Relaxed structures from a DFT study of these cases:
- C on Si's site with added H near the interface of SiO2 on the polar faces of 4H-SiC
- C on Si's site near the interface of SiO2 on the polar faces of 4H-SiC

They can include metastable forms and reference structures, such as a clean host or a free molecule. Learned potentials proposed many of the starting structures, and made any amorphous part.

A periodic cell (C92H9O63Si119, charge +1), relaxed in r2SCAN:
283
Lattice="11.0972 0 0 -0.4268 11.089 0 -0.8096 0.6209 25.9901" pbc="T T T"
C 4.06 4.636 0.497
C 4.93 1.635 0.636
C 3.172 7.625 0.624
C 7.958 1.041 0.724
C 1.883 2.382 0.746
C 0.97 5.301 0.716
C 6.158 6.863 0.692
C 8.275 9.027 0.69
C 2.315 10.559 0.744
C 10.848 0.112 0.751
C 10.011 3.052 0.774
C 7.03 3.889 0.767
C 9.181 6.066 0.804
C 0.181 8.288 0.791
C 5.301 9.815 0.77
Si 3.623 2.898 1.218
Si 2.751 5.853 1.157
Si 6.593 2.175 1.334
Si 5.736 5.13 1.282
Si 7.852 7.321 1.339
Si 4.877 8.085 1.321
Si 1.893 8.818 1.328
Si 7.031 10.321 1.253
Si 4.03 11.042 1.345
Si 1.456 0.661 1.363
Si 0.602 3.579 1.369
Si 8.735 4.316 1.377
Si -0.228 6.584 1.421
Si 9.981 9.499 1.362
Si 9.63 1.365 1.48
C 2.743 5.841 3.117
C 1.461 0.668 3.248
C 6.589 2.15 3.225
C 3.613 2.897 3.152
C 5.723 5.109 3.186
C 7.871 7.317 3.225
C 4.873 8.07 3.208
C 1.898 8.804 3.221
C 9.995 9.52 3.248
C 7.028 10.31 3.179
C 4.028 11.035 3.228
C 9.596 1.387 3.319
C 0.612 3.607 3.253
C 8.73 4.354 3.253
C -0.227 6.57 3.279
Si 6.164 0.427 3.843
Si 3.177 1.178 3.84
Si 5.302 3.384 3.827
Si 2.333 4.124 3.808
Si 7.432 5.591 3.84
Si 4.441 6.338 3.808
Si 1.49 7.07 3.837
Si 6.586 8.569 3.819
Si 3.599 9.305 3.847
Si 0.203 1.894 3.907
Si 8.292 2.631 3.877
Si 10.438 4.842 3.879
Si 9.577 7.803 3.873
Si 0.613 10.026 3.864
Si 8.72 10.75 3.882
C 6.159 0.414 5.741
C 3.172 1.171 5.748
C 5.302 3.375 5.734
C 2.331 4.123 5.728
C 7.432 5.592 5.737
C 4.442 6.338 5.718
C 1.482 7.072 5.741
C 6.581 8.562 5.724
C 3.597 9.302 5.747
C 0.189 1.896 5.79
C 8.287 2.63 5.765
C 10.432 4.848 5.765
C 9.577 7.806 5.761
C 0.613 10.029 5.764
C 8.716 10.754 5.769
Si 5.718 5.104 6.343
Si 7.856 7.324 6.342
Si 4.873 8.063 6.347
Si 1.47 0.668 6.391
Si 9.568 1.394 6.378
Si 6.575 2.133 6.364
Si 3.6 2.89 6.373
Si 0.627 3.627 6.375
Si 8.718 4.359 6.364
Si 2.75 5.841 6.369
Si -0.227 6.576 6.363
Si 1.897 8.797 6.375
Si 10.004 9.531 6.382
Si 7.006 10.276 6.373
Si 4.024 11.026 6.37
C 5.711 5.103 8.233
C 7.851 7.33 8.225
C 4.872 8.061 8.25
C 1.464 0.671 8.289
C 9.561 1.391 8.261
C 6.568 2.121 8.257
C 3.597 2.884 8.28
C 0.626 3.629 8.265
C 8.717 4.357 8.253
C 2.742 5.84 8.277
C -0.228 6.582 8.252
C 1.894 8.797 8.275
C 10.003 9.537 8.273
C 7.002 10.277 8.272
C 4.018 11.022 8.272
Si 6.978 3.851 8.83
Si 9.145 6.115 8.823
Si 7.859 0.91 8.906
Si 4.866 1.651 8.926
Si 1.893 2.402 8.922
Si 10.022 3.106 8.857
Si 4.015 4.606 8.907
Si 1.036 5.347 8.914
Si 6.151 6.822 8.852
Si 3.174 7.564 8.898
Si 0.186 8.302 8.896
Si 8.29 9.046 8.871
Si 5.291 9.786 8.884
Si 2.316 10.524 8.905
Si -0.678 11.267 8.904
C 10.022 3.094 10.732
C 6.966 3.835 10.687
C 9.135 6.127 10.691
C 7.856 0.902 10.845
C 1.884 2.412 10.836
C 4.014 4.608 10.821
C 1.03 5.349 10.838
C 6.149 6.817 10.753
C 3.179 7.568 10.822
C 0.182 8.299 10.797
C 8.289 9.045 10.772
C 5.289 9.784 10.792
C 2.31 10.526 10.801
C -0.686 11.275 10.804
C 4.859 1.649 10.862
Si 8.704 4.355 11.114
Si 7.845 7.32 11.336
Si 1.454 0.678 11.413
Si 5.748 5.076 11.369
Si -0.281 6.571 11.409
Si 4.9 8.058 11.381
Si 1.887 8.804 11.421
Si 10.006 9.546 11.396
Si 6.997 10.245 11.389
Si 9.564 1.416 11.469
Si 6.582 2.149 11.453
Si 3.577 2.9 11.498
Si 0.579 3.624 11.472
Si 2.749 5.847 11.465
Si 4.002 11.001 11.464
C 8.691 4.376 12.843
C 5.788 5.049 13.248
C 1.454 0.679 13.273
C -0.359 6.563 13.313
C 7.701 7.459 13.316
C 1.905 8.796 13.301
C 10.016 9.56 13.277
C 6.942 10.022 13.342
C 6.603 2.123 13.389
C 0.529 3.635 13.435
C 2.788 5.897 13.382
C 5.123 8.102 13.374
C 3.999 10.982 13.392
C 9.524 1.418 13.462
C 3.558 2.92 13.467
C 6.59 8.52 13.477
Si 7.558 5.471 13.807
Si 8.311 2.888 13.9
Si 10.152 4.816 13.875
Si 4.612 6.316 13.916
Si 1.389 7.094 13.919
Si 9.515 7.865 13.863
Si 0.629 10.046 13.9
Si 6.136 0.351 13.978
Si 3.138 1.149 13.969
Si 0.192 1.862 14.016
Si 5.325 3.379 13.962
Si 3.613 9.229 14.021
Si 8.684 10.691 13.953
Si 2.234 4.21 14.062
C 8.663 4.444 15.167
H 1.223 7.168 15.367
O 4.899 6.199 15.544
O 9.485 7.911 15.494
O 0.664 10.203 15.547
O 6.082 0.392 15.591
O 2.949 1.013 15.599
O 5.516 3.623 15.584
O 3.405 8.915 15.626
O 8.632 10.442 15.581
O 0.419 1.647 15.67
O 1.991 4.497 15.676
O 6.985 8.506 16.095
Si 1.526 0.537 16.244
H 8.633 4.489 16.253
Si 8.54 8.975 16.286
H 6.685 7.637 16.383
Si 5.217 4.915 16.514
Si 6.241 0.782 17.147
H 10.422 1.784 17.117
Si 2.422 5.152 17.108
O 2.51 6.767 17.077
Si 3.15 8.261 17.115
O 7.466 1.825 17.291
O 3.906 4.583 17.387
O 6.308 5.31 17.635
O 4.894 1.503 17.705
O 4.619 8.212 17.782
O 9.024 8.99 17.807
O 1.224 11.501 17.84
O 6.11 10.485 17.931
O 10.018 1.53 17.958
O 2.151 9.13 18.043
O 1.533 4.613 18.34
Si 8.615 2.174 18.384
O 8.748 3.796 18.508
O 9.003 6.497 18.711
Si 5.647 9.109 18.652
Si 8.505 8.017 18.999
O 6.888 8.136 19.012
Si 1.512 10.321 18.95
Si 4.581 2.232 19.127
Si 5.916 5.057 19.243
O 3.021 2.625 19.278
O 5.519 3.502 19.384
Si 8.738 5.091 19.488
Si 1.91 3.724 19.664
H 4.863 5.96 19.696
O 0.114 9.991 19.677
O 8.162 1.475 19.772
O 4.898 9.539 20.003
O 7.256 5.257 20.123
O 5.016 1.16 20.246
O 0.554 3.012 20.192
O 2.551 10.674 20.157
O 9.109 8.561 20.375
O 9.827 4.877 20.65
Si 4.102 10.771 20.664
O 2.457 4.676 20.883
Si -0.954 9.707 20.861
Si 8.686 1.18 21.272
Si -0.49 3.61 21.298
O 9.281 11.006 21.291
O 9.545 2.485 21.72
O 1.056 6.719 21.753
O -0.179 9.071 22.131
O 7.373 0.942 22.21
Si 1.665 5.272 22.177
O 4.539 10.698 22.218
O 0.434 4.229 22.497
Si 0.207 7.65 22.774
Si 5.643 11.543 23.07
O 9.969 6.811 23.199
O 2.544 5.539 23.506
O 5.237 1.591 23.829
O 8.833 4.466 24.087
O 1.149 7.894 24.073
O 4.095 3.705 24.213
O 9.764 2.037 24.306
O 5.091 5.989 24.31
O 3.942 8.183 24.265
O 6.681 8.25 24.269
O 2.383 10.109 24.322
O 8.714 10.376 24.322
O 6.168 10.662 24.305
O 0 11.247 24.321
O 2.631 1.576 24.351
Si 9.589 5.884 24.461
Si 3.684 5.184 24.602
Si 4.077 2.209 24.739
Si 5.327 7.514 24.813
Si 2.448 8.558 24.766
Si 7.321 9.672 24.826
Si 1.501 11.317 24.889
Si 9.633 11.63 24.875
Si 8.797 3.127 25.033
O 7.446 2.144 25.317
O -0.097 5.659 25.278
O 8.547 6.768 25.346
H 0.99 3.015 25.641
H 6.253 4.499 25.663
H -0.649 8.862 25.686
H 4.459 10.444 25.668

A periodic cell (C92H9O63Si119, charge +2, net moment 1 μB), relaxed in r2SCAN:
283
Lattice="11.0972 0 0 -0.4268 11.089 0 -0.8096 0.6209 25.9901" pbc="T T T"
C 4.062 4.63 0.502
C 4.932 1.632 0.647
C 3.171 7.617 0.616
C 7.965 1.033 0.733
C 0.975 5.295 0.723
C 6.16 6.856 0.693
C 8.278 9.02 0.696
C 10.854 0.105 0.757
C 1.89 2.376 0.758
C 10.018 3.044 0.782
C 7.037 3.883 0.773
C 9.187 6.059 0.812
C 0.186 8.282 0.799
C 5.307 9.81 0.78
C 2.321 10.554 0.754
Si 3.629 2.895 1.227
Si 2.757 5.847 1.16
Si 6.599 2.168 1.337
Si 5.742 5.123 1.282
Si 7.856 7.314 1.34
Si 4.88 8.077 1.319
Si 1.899 8.811 1.33
Si 7.038 10.313 1.261
Si 1.462 0.654 1.369
Si 0.609 3.572 1.374
Si 8.743 4.309 1.382
Si -0.221 6.578 1.427
Si 9.986 9.492 1.365
Si 4.037 11.037 1.352
Si 9.638 1.357 1.487
C 2.758 5.836 3.127
C 6.602 2.144 3.234
C 3.626 2.893 3.165
C 5.737 5.103 3.193
C 7.883 7.31 3.232
C 4.885 8.063 3.214
C 1.913 8.797 3.227
C 7.041 10.303 3.193
C 4.042 11.029 3.239
C 1.474 0.662 3.257
C 9.609 1.381 3.329
C 0.626 3.602 3.262
C 8.743 4.347 3.264
C -0.214 6.563 3.288
C 10.007 9.513 3.256
Si 3.192 1.172 3.843
Si 5.319 3.379 3.833
Si 2.346 4.119 3.814
Si 7.446 5.585 3.846
Si 4.458 6.331 3.814
Si 1.505 7.064 3.841
Si 6.601 8.562 3.826
Si 6.179 0.423 3.851
Si 0.217 1.889 3.912
Si 8.306 2.623 3.882
Si 10.453 4.835 3.884
Si 9.59 7.795 3.877
Si 3.614 9.299 3.851
Si 0.627 10.018 3.865
Si 8.735 10.744 3.889
C 5.325 3.372 5.748
C 2.35 4.118 5.742
C 4.469 6.331 5.733
C 1.504 7.065 5.749
C 6.606 8.554 5.74
C 6.181 0.414 5.758
C 3.194 1.166 5.755
C 0.209 1.89 5.8
C 8.308 2.622 5.777
C 10.452 4.84 5.777
C 7.455 5.585 5.753
C 9.598 7.797 5.771
C 3.619 9.297 5.756
C 0.634 10.021 5.77
C 8.738 10.75 5.783
Si 1.493 0.659 6.387
Si 9.591 1.391 6.387
Si 6.598 2.135 6.378
Si 3.623 2.884 6.371
Si 0.646 3.619 6.381
Si 8.739 4.348 6.367
Si 5.746 5.098 6.358
Si 2.775 5.838 6.371
Si -0.205 6.569 6.364
Si 7.883 7.315 6.357
Si 4.896 8.06 6.353
Si 1.92 8.79 6.376
Si 10.025 9.523 6.382
Si 7.027 10.272 6.38
Si 4.047 11.021 6.374
C 1.493 0.662 8.287
C 9.59 1.389 8.286
C 6.6 2.131 8.291
C 3.627 2.88 8.283
C 0.65 3.618 8.286
C 8.748 4.341 8.265
C 5.75 5.097 8.27
C 2.777 5.841 8.284
C -0.198 6.569 8.26
C 7.891 7.313 8.259
C 4.9 8.062 8.258
C 1.922 8.79 8.283
C 10.03 9.526 8.278
C 7.026 10.274 8.282
C 4.046 11.021 8.283
Si 9.19 6.073 8.834
Si 7.883 0.902 8.918
Si 4.894 1.649 8.93
Si 1.929 2.387 8.908
Si 10.042 3.107 8.879
Si 7.032 3.856 8.869
Si 4.041 4.601 8.898
Si 1.077 5.342 8.906
Si 6.172 6.833 8.865
Si 3.209 7.567 8.913
Si 0.215 8.292 8.891
Si 8.314 9.048 8.876
Si 5.317 9.783 8.901
Si 2.345 10.518 8.903
Si -0.644 11.253 8.893
C 9.205 6.051 10.721
C 1.937 2.39 10.82
C 10.055 3.089 10.8
C 7.039 3.856 10.784
C 4.037 4.606 10.819
C 1.088 5.337 10.831
C 6.178 6.842 10.771
C 3.223 7.58 10.843
C 0.211 8.282 10.798
C 8.308 9.049 10.782
C 5.307 9.797 10.809
C 2.338 10.522 10.799
C -0.646 11.25 10.791
C 7.882 0.898 10.854
C 4.893 1.657 10.877
Si 8.777 4.325 11.267
Si 5.745 5.11 11.329
Si 7.923 7.295 11.256
Si 1.487 0.663 11.402
Si 9.605 1.367 11.432
Si 0.664 3.603 11.43
Si -0.208 6.552 11.396
Si 1.915 8.806 11.423
Si 10.028 9.525 11.39
Si 6.994 10.249 11.447
Si 6.609 2.141 11.461
Si 3.617 2.9 11.501
Si 2.794 5.865 11.465
Si 4.932 8.101 11.477
Si 4.019 11.006 11.478
C 8.031 7.208 13.113
C 8.701 4.343 13.194
C 5.732 5.13 13.24
C 1.474 0.673 13.261
C -0.224 6.525 13.334
C 1.878 8.821 13.3
C 10.01 9.519 13.272
C 9.599 1.35 13.384
C 6.604 2.173 13.415
C 0.649 3.586 13.354
Si 7.435 5.591 13.442
C 2.833 5.921 13.383
H 7.245 7.913 13.401
C 6.891 10.227 13.37
C 3.983 11.019 13.403
C 3.607 2.942 13.488
C 5.012 8.23 13.469
Si 10.46 4.787 13.843
Si 9.617 7.785 13.839
Si 8.355 2.609 13.883
Si 1.472 7.115 13.93
Si 0.609 10.051 13.901
Si 8.678 10.688 13.913
Si 6.098 0.439 14.005
Si 3.143 1.169 13.979
Si 0.237 1.843 13.991
Si 5.354 3.441 13.995
Si 4.585 6.436 13.97
Si 2.304 4.227 14.057
C 6.239 9.01 14.056
Si 3.531 9.282 14.069
C 9.086 4.042 14.869
O 6.706 8.662 15.323
H 1.263 7.201 15.368
O 9.274 7.861 15.429
O 0.638 10.227 15.542
O 8.63 10.467 15.536
O 6.008 0.439 15.61
O 2.93 1.043 15.602
O 0.411 1.671 15.643
O 5.622 3.722 15.593
O 1.926 4.527 15.642
H 8.483 4.627 15.574
O 4.834 6.224 15.571
O 3.294 8.977 15.672
Si 8.222 8.967 16.019
Si 1.508 0.557 16.244
Si 5.188 4.971 16.552
Si 2.365 5.153 17.103
O 2.421 6.769 17.087
Si 3.049 8.272 17.143
Si 6.183 0.732 17.186
H 10.406 1.842 17.153
O 7.425 1.757 17.303
O 3.848 4.56 17.337
O 8.404 8.857 17.579
O 6.242 5.348 17.698
O 1.628 0.445 17.834
O 4.848 1.456 17.751
O 4.512 8.171 17.796
O 6.021 10.381 17.893
O 9.98 1.532 17.961
O 2.07 9.142 18.086
O 1.479 4.593 18.323
Si 8.567 2.163 18.386
O 8.673 3.792 18.454
O 8.864 6.48 18.672
Si 5.503 9.061 18.703
Si 8.26 7.964 18.924
Si 1.444 10.361 18.965
Si 4.523 2.223 19.152
O 6.664 8.039 19.177
O 2.966 2.621 19.256
Si 5.858 5.049 19.3
O 5.467 3.49 19.373
Si 8.672 5.069 19.465
O 0.015 10.048 19.619
Si 1.858 3.714 19.66
O 8.11 1.482 19.776
H 4.793 5.921 19.78
O 4.732 9.566 20.001
O 0.508 2.996 20.187
O 7.214 5.205 20.162
O 9.008 8.64 20.16
O 2.438 10.727 20.204
O 4.934 1.181 20.302
O 9.796 4.864 20.594
Si 3.993 10.8 20.712
Si 10.042 9.708 20.783
O 2.417 4.664 20.871
Si 8.633 1.184 21.278
Si -0.534 3.609 21.286
O 9.206 10.996 21.289
O 9.496 2.49 21.718
O 1.04 6.714 21.739
O -0.292 9.013 22.028
O 7.32 0.945 22.21
Si 1.636 5.266 22.173
O 4.482 10.697 22.247
O 0.39 4.236 22.481
Si 0.173 7.649 22.739
Si 5.608 11.532 23.085
O 9.958 6.793 23.196
O 2.519 5.528 23.504
O 5.228 1.583 23.86
O 1.125 7.95 24.022
O 8.837 4.457 24.1
O 4.08 3.7 24.213
O 9.777 2.029 24.309
O 5.079 5.98 24.308
O 3.933 8.17 24.26
O 6.68 8.238 24.274
O 2.404 10.12 24.335
O 8.706 10.373 24.326
O 6.155 10.643 24.303
O 0.002 11.219 24.329
O 2.614 1.583 24.367
Si 9.593 5.875 24.468
Si 3.669 5.18 24.598
Si 2.438 8.559 24.749
Si 4.063 2.21 24.753
Si 5.321 7.506 24.81
Si 7.316 9.664 24.827
Si 1.501 11.313 24.898
Si 9.636 11.619 24.877
Si 8.807 3.115 25.04
O 7.46 2.126 25.326
O -0.087 5.666 25.282
O 8.554 6.761 25.355
H 1.001 3.009 25.652
H 6.261 4.492 25.667
H -0.643 8.853 25.694
H 4.466 10.442 25.677

A periodic cell (C92H9O63Si119, charge +2, net moment 1 μB), relaxed in r2SCAN:
283
Lattice="11.0972 0 0 -0.4268 11.089 0 -0.8096 0.6209 25.9901" pbc="T T T"
C 4.052 4.634 0.496
C 4.929 1.635 0.642
C 3.167 7.623 0.608
C 7.962 1.039 0.721
C 0.959 5.288 0.703
C 6.162 6.858 0.688
C 8.278 9.026 0.689
C 2.317 10.562 0.748
C 10.851 0.109 0.751
C 1.883 2.383 0.752
C 10.01 3.044 0.774
C 7.027 3.885 0.767
C 9.193 6.052 0.784
C 0.186 8.288 0.791
C 5.303 9.814 0.771
Si 3.622 2.901 1.229
Si 2.755 5.863 1.168
Si 6.588 2.173 1.342
Si 5.732 5.13 1.286
Si 7.846 7.335 1.347
Si 4.875 8.086 1.321
Si 1.9 8.824 1.333
Si 7.028 10.322 1.263
Si 1.456 0.661 1.37
Si 0.594 3.57 1.384
Si 8.732 4.306 1.385
Si -0.225 6.604 1.441
Si 9.979 9.505 1.369
Si 4.031 11.045 1.352
Si 9.631 1.361 1.491
C 2.748 5.841 3.123
C 6.599 2.148 3.23
C 3.621 2.898 3.159
C 5.73 5.107 3.189
C 7.882 7.312 3.226
C 4.881 8.066 3.208
C 1.908 8.802 3.222
C 7.039 10.309 3.187
C 4.039 11.033 3.233
C 1.469 0.669 3.252
C 9.604 1.388 3.327
C 0.617 3.608 3.26
C 8.737 4.354 3.259
C -0.221 6.567 3.283
C 10.003 9.519 3.252
Si 3.186 1.178 3.848
Si 5.311 3.384 3.841
Si 2.339 4.123 3.823
Si 4.451 6.337 3.823
Si 6.593 8.57 3.833
Si 6.172 0.43 3.859
Si 0.21 1.894 3.921
Si 8.299 2.631 3.895
Si 10.443 4.84 3.898
Si 7.438 5.589 3.857
Si 1.499 7.075 3.854
Si 9.582 7.807 3.89
Si 3.609 9.307 3.858
Si 0.623 10.027 3.872
Si 8.729 10.754 3.898
C 3.189 1.171 5.748
C 5.319 3.377 5.743
C 2.34 4.121 5.739
C 4.46 6.334 5.729
C 6.601 8.559 5.733
C 3.613 9.301 5.75
C 6.177 0.422 5.754
C 0.204 1.897 5.797
C 8.302 2.634 5.781
C 10.442 4.847 5.78
C 7.448 5.591 5.752
C 1.491 7.069 5.752
C 9.59 7.804 5.77
C 0.63 10.027 5.763
C 8.733 10.76 5.78
Si 1.49 0.665 6.394
Si 9.587 1.402 6.403
Si 6.593 2.143 6.393
Si 3.618 2.887 6.381
Si 0.636 3.623 6.399
Si 8.731 4.36 6.395
Si 5.739 5.099 6.373
Si 2.765 5.839 6.382
Si -0.22 6.573 6.39
Si 7.877 7.318 6.373
Si 4.89 8.062 6.362
Si 1.914 8.795 6.385
Si 10.023 9.531 6.391
Si 7.023 10.278 6.387
Si 4.043 11.026 6.382
C 4.894 8.064 8.249
C 1.492 0.667 8.279
C 9.586 1.406 8.289
C 6.595 2.14 8.291
C 3.621 2.883 8.277
C 0.635 3.624 8.291
C 8.735 4.36 8.285
C 5.743 5.098 8.267
C 2.764 5.842 8.277
C -0.223 6.575 8.279
C 7.879 7.322 8.257
C 1.916 8.794 8.275
C 10.028 9.535 8.268
C 7.022 10.281 8.271
C 4.043 11.025 8.276
Si 7.879 0.91 8.922
Si 4.891 1.652 8.94
Si 1.923 2.393 8.915
Si 10.022 3.129 8.916
Si 7.026 3.864 8.906
Si 4.035 4.604 8.911
Si 1.061 5.349 8.92
Si 9.157 6.091 8.898
Si 6.166 6.833 8.877
Si 3.202 7.567 8.913
Si 0.209 8.298 8.902
Si 8.312 9.053 8.878
Si 5.315 9.784 8.901
Si 2.343 10.521 8.906
Si -0.646 11.263 8.895
C 7.885 0.905 10.836
C 1.932 2.396 10.811
C 10.025 3.125 10.831
C 7.03 3.858 10.807
C 4.032 4.607 10.809
C 1.062 5.347 10.826
C 9.145 6.093 10.804
C 6.163 6.836 10.755
C 3.215 7.573 10.823
C 0.212 8.289 10.796
C 8.318 9.064 10.751
C 5.315 9.788 10.794
C 2.344 10.521 10.792
C -0.639 11.265 10.778
C 4.894 1.651 10.874
Si 1.495 0.667 11.4
Si 9.606 1.381 11.429
Si 0.654 3.611 11.435
Si 8.733 4.361 11.4
Si 5.743 5.111 11.378
Si -0.238 6.566 11.417
Si 7.849 7.364 11.36
Si 1.923 8.801 11.421
Si 10.033 9.538 11.38
Si 7.018 10.251 11.418
Si 6.615 2.138 11.471
Si 3.617 2.902 11.499
Si 2.776 5.858 11.454
Si 4.93 8.077 11.459
Si 4.034 10.993 11.474
C 5.733 5.113 13.226
C 7.749 7.506 13.222
C 1.502 0.669 13.253
C 0.654 3.591 13.337
C 8.642 4.475 13.312
C -0.283 6.551 13.334
C 1.934 8.804 13.293
C 10.054 9.532 13.252
C 6.987 10.12 13.31
C 9.615 1.355 13.354
C 6.633 2.115 13.423
C 2.789 5.903 13.359
C 5.101 8.126 13.407
C 4.027 10.979 13.394
C 3.622 2.924 13.471
Si 7.349 5.775 13.832
Si 9.536 7.831 13.824
C 6.674 8.591 13.814
Si 8.375 2.615 13.885
Si 10.452 4.79 13.853
Si 4.557 6.369 13.93
Si 1.444 7.116 13.921
Si 0.655 10.039 13.887
Si 8.721 10.686 13.889
Si 3.182 1.147 13.967
Si 0.251 1.846 13.976
Si 5.379 3.427 13.978
Si 2.306 4.208 14.04
Si 5.738 11.421 13.99
Si 3.632 9.222 14.051
C 9.175 3.942 14.889
H 7.36 5.828 15.304
O 6.827 8.574 15.256
H 1.263 7.191 15.364
O 9.393 7.891 15.445
O 0.678 10.212 15.528
O 8.658 10.466 15.517
O 2.962 1.03 15.59
O 0.431 1.655 15.629
O 5.606 3.679 15.589
O 1.948 4.499 15.634
O 4.736 6.177 15.55
O 5.617 11.433 15.596
H 8.619 4.465 15.66
O 3.348 8.921 15.652
Si 8.28 8.949 16.003
Si 1.535 0.547 16.221
Si 5.183 4.948 16.523
H 10.408 1.783 17.119
Si 2.381 5.123 17.092
O 2.415 6.74 17.098
Si 3.073 8.232 17.12
Si 6.196 0.681 17.162
O 7.435 1.713 17.282
O 3.86 4.531 17.352
O 8.42 8.86 17.575
O 4.862 1.42 17.722
O 6.232 5.339 17.676
O 1.646 0.436 17.815
O 4.525 8.124 17.804
O 9.994 1.514 17.95
O 6.023 10.349 17.908
O 2.099 9.129 18.052
O 1.49 4.556 18.314
Si 8.574 2.139 18.354
O 8.674 3.768 18.421
O 8.883 6.46 18.647
Si 5.516 9.019 18.701
Si 8.279 7.945 18.899
Si 1.466 10.342 18.929
Si 4.548 2.191 19.12
O 6.687 8.01 19.176
O 2.992 2.589 19.264
Si 5.861 5.022 19.269
O 5.494 3.455 19.352
Si 8.674 5.046 19.427
Si 1.876 3.681 19.644
O 0.038 10.031 19.597
O 8.12 1.476 19.759
H 4.795 5.878 19.78
O 4.75 9.515 20.014
O 7.221 5.184 20.132
O 9.034 8.607 20.145
O 0.53 2.963 20.188
O 2.456 10.702 20.178
O 4.968 1.143 20.269
O 9.797 4.832 20.563
Si 10.056 9.694 20.748
Si 4.009 10.77 20.681
O 2.42 4.639 20.866
Si 8.642 1.167 21.252
Si -0.53 3.585 21.26
O 9.211 10.974 21.265
O 9.509 2.464 21.716
O 1.048 6.703 21.729
O -0.279 9.014 22.012
O 7.332 0.931 22.201
Si 1.631 5.246 22.152
O 4.477 10.691 22.233
O 0.375 4.231 22.469
Si 0.183 7.651 22.713
Si 5.607 11.524 23.056
O 9.96 6.798 23.181
O 2.503 5.506 23.501
O 5.23 1.571 23.853
O 1.128 7.947 24.009
O 8.824 4.462 24.099
O 4.104 3.703 24.219
O 9.767 2.032 24.31
O 5.071 5.987 24.303
O 3.936 8.183 24.257
O 6.692 8.228 24.281
O 2.401 10.126 24.332
O 8.707 10.373 24.325
O 6.149 10.635 24.287
O 0 11.228 24.325
O 2.613 1.594 24.364
Si 9.587 5.876 24.436
Si 3.664 5.179 24.584
Si 4.071 2.208 24.741
Si 2.436 8.564 24.735
Si 5.318 7.51 24.801
Si 7.313 9.669 24.815
Si 1.5 11.323 24.889
Si 9.633 11.622 24.869
Si 8.797 3.116 25.032
O 7.447 2.13 25.324
O -0.104 5.708 25.287
O 8.568 6.768 25.357
H 0.991 3.02 25.646
H 6.25 4.491 25.662
H -0.644 8.856 25.686
H 4.465 10.446 25.668
